Relaxed structures: Pm-3m TmIn3(111) on P-3m1 BaMg2As2(0001)

4 cells of TmIn3(111) on 9 of BaMg2As2(0001), with [01-1] along [11-20]; the film is strained by +4.1% and +4.1% in the plane and −2.5% along its normal. The learned potential PET-MAD placed the film on the substrate, for up to three pairs of terminations. DFT then relaxed up to 6 Å on each side of the interface, with the rest of the substrate held and the rest of the film rigid, and the same atoms of each slab alone.

The interface (54 As, 27 Ba, 60 In, 54 Mg and 20 Tm atoms), relaxed in r2SCAN+rVV10:
215
Lattice="13.4041 0 0 -6.702 11.6083 0 0 0 48" pbc="T T F"
Mg 2.23 1.292 6.982
Mg 6.698 1.292 6.982
Mg 11.166 1.292 6.982
Mg -0.004 5.161 6.982
Mg 4.464 5.161 6.982
Mg 8.932 5.161 6.982
Mg -2.239 9.03 6.982
Mg 2.23 9.03 6.982
Mg 6.698 9.03 6.982
As -0.003 2.58 7.558
As 4.465 2.58 7.558
As 8.933 2.58 7.558
As -2.237 6.449 7.558
As 2.231 6.449 7.558
As 6.699 6.449 7.558
As -4.471 10.319 7.558
As -0.003 10.319 7.558
As 4.465 10.319 7.558
Ba 0.002 0.005 9.756
Ba 4.47 0.005 9.756
Ba 8.938 0.005 9.756
Ba -2.232 3.874 9.756
Ba 2.236 3.874 9.756
Ba 6.704 3.874 9.756
Ba -4.466 7.744 9.756
Ba 0.002 7.744 9.756
Ba 4.47 7.744 9.756
As 2.234 1.29 11.862
As 6.702 1.29 11.862
As 11.17 1.29 11.862
As 0 5.159 11.862
As 4.468 5.159 11.862
As 8.936 5.159 11.862
As -2.234 9.029 11.862
As 2.234 9.029 11.862
As 6.702 9.029 11.862
Mg 0 2.58 12.66
Mg 4.468 2.58 12.66
Mg 8.936 2.58 12.66
Mg -2.234 6.449 12.66
Mg 2.234 6.449 12.66
Mg 6.702 6.449 12.66
Mg -4.468 10.319 12.66
Mg 0 10.319 12.66
Mg 4.468 10.319 12.66
Mg 2.234 1.29 14.557
Mg 6.702 1.29 14.557
Mg 11.17 1.29 14.557
Mg 0 5.159 14.557
Mg 4.468 5.159 14.557
Mg 8.936 5.159 14.557
Mg -2.234 9.029 14.557
Mg 2.234 9.029 14.557
Mg 6.702 9.029 14.557
As 0 2.58 15.356
As 4.468 2.58 15.356
As 8.936 2.58 15.356
As -2.234 6.449 15.356
As 2.234 6.449 15.356
As 6.702 6.449 15.356
As -4.468 10.319 15.356
As 0 10.319 15.356
As 4.468 10.319 15.356
Ba 0 0 17.473
Ba 4.468 0 17.473
Ba 8.936 0 17.473
Ba -2.234 3.869 17.473
Ba 2.234 3.869 17.473
Ba 6.702 3.869 17.473
Ba -4.468 7.739 17.473
Ba 0 7.739 17.473
Ba 4.468 7.739 17.473
As 2.234 1.29 19.59
As 6.702 1.29 19.59
As 11.17 1.29 19.59
As 0 5.159 19.59
As 4.468 5.159 19.59
As 8.936 5.159 19.59
As -2.234 9.029 19.59
As 2.234 9.029 19.59
As 6.702 9.029 19.59
Mg 0 2.58 20.389
Mg 4.468 2.58 20.389
Mg 8.936 2.58 20.389
Mg -2.234 6.449 20.389
Mg 2.234 6.449 20.389
Mg 6.702 6.449 20.389
Mg -4.468 10.319 20.389
Mg 0 10.319 20.389
Mg 4.468 10.319 20.389
Mg 2.234 1.29 22.286
Mg 6.702 1.29 22.286
Mg 11.17 1.29 22.286
Mg 0 5.159 22.286
Mg 4.468 5.159 22.286
Mg 8.936 5.159 22.286
Mg -2.234 9.029 22.286
Mg 2.234 9.029 22.286
Mg 6.702 9.029 22.286
As 0 2.58 23.084
As 4.468 2.58 23.084
As 8.936 2.58 23.084
As -2.234 6.449 23.084
As 2.234 6.449 23.084
As 6.702 6.449 23.084
As -4.468 10.319 23.084
As 0 10.319 23.084
As 4.468 10.319 23.084
Ba 4.468 0.092 25.122
Ba 0.077 7.694 25.115
Ba 8.856 7.693 25.121
Ba -2.234 3.917 25.217
Ba -6.662 11.585 25.215
Ba 2.193 11.585 25.217
Ba 2.198 3.846 25.253
Ba 6.743 3.846 25.265
Ba 4.47 7.782 25.252
As -2.238 9.03 26.642
As 11.168 1.291 27.015
As 4.468 5.159 27.419
As 2.206 1.19 27.578
As 6.727 1.179 27.603
As -0.082 5.185 27.553
As 9.043 5.193 27.602
As 2.17 9.088 27.555
As 6.773 9.1 27.571
Mg -2.217 6.866 27.986
Mg -4.113 10.111 27.99
Mg -0.353 10.094 27.986
Mg -0.112 2.517 28.062
Mg 9.052 2.512 28.074
Mg 4.459 2.578 28.117
Mg 2.235 6.448 28.087
Mg 6.698 6.458 28.116
Mg 4.467 10.446 28.061
In 1.06 5.021 30.44
In 2.885 8.183 30.439
In 2.616 2.332 30.478
In 6.235 2.359 30.481
In 7.781 5.029 30.477
Tm -2.289 5.107 30.54
Tm 4.441 5.176 30.477
In -3.91 8.104 30.484
In -0.633 8.105 30.468
In 5.992 8.181 30.476
In -2.27 10.944 30.485
Tm -5.691 11.03 30.512
Tm 1.138 11.043 30.536
In -0.673 2.245 30.791
In 9.523 2.243 30.817
In 4.426 11.073 30.79
Tm 4.438 1.311 33.028
Tm 1.115 7.098 33.003
Tm 7.786 7.112 33.027
In 1.108 1.294 33.123
In 7.762 1.294 33.133
In -0.58 4.23 33.129
In 2.783 4.221 33.114
In 6.092 4.223 33.134
In 9.464 4.243 33.134
In -2.258 7.125 33.078
In 4.439 7.091 33.114
In -3.937 10.012 33.074
In -0.594 10.005 33.077
In 2.75 9.998 33.128
In 6.137 10.005 33.122
Tm 11.148 1.305 33.269
In 2.774 0.337 35.658
In 6.119 0.339 35.659
In 9.476 0.337 35.658
In 12.821 0.339 35.659
Tm 1.094 3.24 35.658
In 4.445 3.237 35.66
Tm 7.796 3.24 35.658
In 11.147 3.237 35.66
In -0.577 6.142 35.658
In 2.768 6.143 35.659
In 6.125 6.142 35.658
In 9.47 6.143 35.659
Tm -2.257 9.044 35.658
In 1.094 9.041 35.66
Tm 4.445 9.044 35.658
In 7.796 9.041 35.66
Tm -2.253 5.174 38.222
Tm 4.449 5.174 38.222
Tm -5.604 10.978 38.222
Tm 1.098 10.978 38.222
In -0.557 2.285 38.265
In 2.741 2.287 38.268
In 6.145 2.285 38.265
In 9.443 2.287 38.268
In 1.095 5.142 38.266
In 7.798 5.142 38.266
In -3.908 8.089 38.265
In -0.61 8.091 38.268
In 2.794 8.089 38.265
In 6.092 8.091 38.268
In -2.256 10.946 38.266
In 4.447 10.946 38.266
Tm 4.442 1.302 40.75
Tm 11.144 1.302 40.75
Tm 1.091 7.106 40.75
Tm 7.793 7.106 40.75
In 1.09 1.358 40.944
In 7.792 1.358 40.944
In -0.53 4.181 40.942
In 2.73 4.19 40.943
In 6.171 4.181 40.942
In 9.432 4.19 40.943
In -2.261 7.162 40.944
In 4.441 7.162 40.944
In -3.882 9.985 40.942
In -0.621 9.994 40.943
In 2.821 9.985 40.942
In 6.081 9.994 40.943

The strained slab of Pm-3m TmIn3(111) alone (60 In and 20 Tm atoms), relaxed in r2SCAN+rVV10:
80
Lattice="13.4041 0 0 -6.702 11.6083 0 0 0 24" pbc="T T F"
In -0.561 2.328 6.72
In 2.713 2.306 6.727
In 6.141 2.328 6.72
In 9.415 2.306 6.727
In 1.058 5.131 6.72
In 7.76 5.131 6.72
In -3.912 8.132 6.72
In -0.638 8.11 6.727
In 2.79 8.132 6.72
In 6.064 8.11 6.727
In -2.293 10.935 6.72
In 4.41 10.935 6.72
Tm -2.274 5.185 7.016
Tm 4.428 5.185 7.016
Tm -5.625 10.989 7.016
Tm 1.077 10.989 7.016
Tm 4.441 1.309 9.45
Tm 11.143 1.309 9.45
In 1.08 1.358 9.423
In 7.782 1.358 9.423
In -0.548 4.188 9.42
In 2.717 4.194 9.423
In 6.155 4.188 9.42
In 9.419 4.194 9.423
Tm 1.09 7.113 9.45
Tm 7.792 7.113 9.45
In -2.271 7.162 9.423
In 4.431 7.162 9.423
In -3.899 9.992 9.42
In -0.634 9.998 9.423
In 2.804 9.992 9.42
In 6.068 9.998 9.423
In 2.768 0.342 12
In 6.114 0.343 12.002
In 9.47 0.342 12
In 12.816 0.343 12.002
Tm 1.089 3.244 12
In 4.439 3.241 12.003
Tm 7.791 3.244 12
In 11.141 3.241 12.003
In -0.583 6.146 12
In 2.763 6.147 12.002
In 6.119 6.146 12
In 9.465 6.147 12.002
Tm -2.262 9.048 12
In 1.088 9.046 12.003
Tm 4.44 9.048 12
In 7.79 9.046 12.003
In -0.563 2.289 14.608
In 2.735 2.291 14.61
In 6.139 2.289 14.608
In 9.437 2.291 14.61
In 1.09 5.146 14.608
In 7.792 5.146 14.608
Tm -2.259 5.178 14.565
Tm 4.443 5.178 14.565
In -3.914 8.093 14.608
In -0.616 8.096 14.61
In 2.788 8.093 14.608
In 6.086 8.096 14.61
In -2.261 10.95 14.608
In 4.441 10.95 14.608
Tm -5.61 10.982 14.565
Tm 1.092 10.982 14.565
Tm 4.436 1.306 17.093
Tm 11.138 1.306 17.093
Tm 1.085 7.11 17.093
Tm 7.787 7.11 17.093
In 1.084 1.362 17.286
In 7.786 1.362 17.286
In -0.536 4.185 17.285
In 2.724 4.194 17.286
In 6.166 4.185 17.285
In 9.426 4.194 17.286
In -2.267 7.166 17.286
In 4.435 7.166 17.286
In -3.887 9.989 17.285
In -0.627 9.999 17.286
In 2.815 9.989 17.285
In 6.075 9.999 17.286
